Relaxed structures: Fm-3m KF(100) on R-3m KDyS2(10-14)

5 cells of KF(100) on 2 of KDyS2(10-14), with [031] along [1-210]; the film is strained by +3.4% and −3.7% in the plane and +0.3% along its normal. The learned potential PET-MAD placed the film on the substrate, for up to three pairs of terminations. DFT then relaxed up to 6 Å on each side of the interface, with the rest of the substrate held and the rest of the film rigid, and the same atoms of each slab alone.

The interface (14 Dy, 35 F, 49 K and 28 S atoms), relaxed in r2SCAN+rVV10:
126
Lattice="8.0367 0 0 0 8.6279 0 0 0 50.4" pbc="T T F"
K 0.005 5.969 6.778
K 4.024 5.969 6.778
S 2.012 8.453 6.773
S 6.03 8.453 6.773
S 2.011 3.482 7.125
S 6.029 3.482 7.125
Dy 0 1.564 7.157
Dy 4.018 1.564 7.157
S 0.001 1.685 9.802
S 4.019 1.685 9.802
Dy 2.009 3.602 9.874
Dy 6.027 3.602 9.874
K 2.011 7.853 9.875
K 6.029 7.853 9.875
S 0 5.452 10.053
S 4.018 5.452 10.053
S 2.009 3.582 12.651
S 6.028 3.582 12.651
K 0 1.142 12.831
K 4.018 1.142 12.831
Dy 0 5.456 12.831
Dy 4.018 5.456 12.831
S 2.009 7.329 13.012
S 6.028 7.329 13.012
S 0 5.454 15.585
S 4.018 5.454 15.585
K 2.009 3.013 15.765
K 6.028 3.013 15.765
Dy 2.009 7.327 15.765
Dy 6.028 7.327 15.765
S 0 0.573 15.946
S 4.018 0.573 15.946
S 2.009 7.325 18.519
S 6.028 7.325 18.519
Dy 0 0.571 18.699
Dy 4.018 0.571 18.699
K 0 4.885 18.699
K 4.018 4.885 18.699
S 2.009 2.444 18.88
S 6.028 2.444 18.88
S 0.004 0.566 21.45
S 4.012 0.575 21.441
Dy 6.035 2.453 21.623
K 6.023 6.746 21.616
Dy 1.999 2.452 21.655
K 2.012 6.745 21.673
S 0 4.325 21.809
S 4.012 4.298 21.81
S 6.062 2.432 24.35
K 4.074 0.001 24.428
K 0.023 0.069 24.507
S 1.98 2.465 24.458
Dy 4.027 4.301 24.56
Dy 7.985 4.426 24.579
S 5.987 6.228 24.714
S 2.024 6.174 24.876
F 4.219 3.706 26.718
F 7.657 4.398 26.811
K 6.436 2.153 27.443
K 0.026 7.136 27.505
K 3.039 0.182 27.61
K 1.869 3.796 27.645
K 4.88 5.941 27.657
F 0.725 1.091 27.771
F 5.568 8.386 27.804
F 2.413 6.385 28.112
F 3.236 0.497 30.319
K 0.76 1.206 30.315
F 6.431 2.23 30.313
F 1.645 3.8 30.346
F 4.906 5.556 30.329
F 8.014 7.228 30.344
K 5.657 8.241 30.342
K 4.045 3.023 30.407
K 7.313 4.708 30.373
K 2.453 6.47 30.498
K 3.239 0.412 33.013
F 0.828 1.274 33.013
K 6.453 2.137 33.013
F 4.042 3 33.013
K 1.631 3.863 33.013
F 7.257 4.726 33.013
K 4.846 5.588 33.013
F 2.435 6.451 33.013
K 0.024 7.314 33.013
F 5.65 8.177 33.013
F 3.239 0.412 35.66
K 0.828 1.274 35.66
F 6.453 2.137 35.66
K 4.042 3 35.66
F 1.631 3.863 35.66
K 7.257 4.726 35.66
F 4.846 5.588 35.66
K 2.435 6.451 35.66
F 0.024 7.314 35.66
K 5.65 8.177 35.66
K 3.239 0.412 38.307
F 0.828 1.274 38.307
K 6.453 2.137 38.307
F 4.042 3 38.307
K 1.631 3.863 38.307
F 7.257 4.726 38.307
K 4.846 5.588 38.307
F 2.435 6.451 38.307
K 0.024 7.314 38.307
F 5.65 8.177 38.307
F 3.241 0.412 40.966
K 0.837 1.283 40.955
F 6.456 2.137 40.966
K 4.051 3.009 40.955
F 1.634 3.863 40.966
K 7.266 4.734 40.955
F 4.849 5.588 40.966
K 2.444 6.46 40.955
F 0.027 7.314 40.966
K 5.659 8.185 40.955
K 3.239 0.412 43.604
F 0.826 1.273 43.583
K 6.453 2.138 43.604
F 4.041 2.998 43.583
K 1.631 3.863 43.604
F 7.255 4.724 43.583
K 4.846 5.589 43.604
F 2.433 6.45 43.583
K 0.024 7.315 43.604
F 5.648 8.175 43.583

The strained slab of Fm-3m KF(100) alone (35 F and 35 K atoms), relaxed in r2SCAN+rVV10:
70
Lattice="8.0367 0 0 0 8.6279 0 0 0 30.24" pbc="T T F"
K 3.225 0.409 7.176
F 0.814 1.271 7.193
K 6.44 2.135 7.176
F 4.029 2.997 7.193
K 1.618 3.86 7.176
F 7.243 4.723 7.193
K 4.833 5.586 7.176
F 2.421 6.448 7.193
K 0.011 7.311 7.176
F 5.636 8.174 7.193
F 3.225 0.409 9.82
K 0.815 1.272 9.827
F 6.439 2.135 9.82
K 4.029 2.997 9.827
F 1.617 3.86 9.82
K 7.244 4.723 9.827
F 4.832 5.586 9.82
K 2.422 6.448 9.827
F 0.01 7.311 9.82
K 5.637 8.174 9.827
K 3.226 0.408 12.473
F 0.815 1.271 12.473
K 6.441 2.134 12.473
F 4.029 2.997 12.473
K 1.619 3.86 12.473
F 7.244 4.723 12.473
K 4.833 5.585 12.473
F 2.422 6.448 12.473
K 0.011 7.311 12.473
F 5.637 8.174 12.473
F 3.226 0.408 15.12
K 0.815 1.271 15.12
F 6.441 2.134 15.12
K 4.029 2.997 15.12
F 1.619 3.86 15.12
K 7.244 4.723 15.12
F 4.833 5.585 15.12
K 2.422 6.448 15.12
F 0.011 7.311 15.12
K 5.637 8.174 15.12
K 3.226 0.408 17.767
F 0.815 1.271 17.767
K 6.441 2.134 17.767
F 4.029 2.997 17.767
K 1.619 3.86 17.767
F 7.244 4.723 17.767
K 4.833 5.585 17.767
F 2.422 6.448 17.767
K 0.011 7.311 17.767
F 5.637 8.174 17.767
F 3.229 0.409 20.427
K 0.824 1.28 20.416
F 6.443 2.134 20.427
K 4.039 3.006 20.416
F 1.621 3.86 20.427
K 7.253 4.731 20.416
F 4.836 5.585 20.427
K 2.431 6.457 20.416
F 0.014 7.311 20.427
K 5.646 8.182 20.416
F 0.813 1.27 23.043
F 4.028 2.995 23.043
F 7.242 4.721 23.043
F 2.421 6.447 23.043
F 5.635 8.172 23.043
K 3.226 0.409 23.064
K 6.44 2.135 23.064
K 1.618 3.86 23.064
K 4.833 5.586 23.064
K 0.011 7.311 23.064
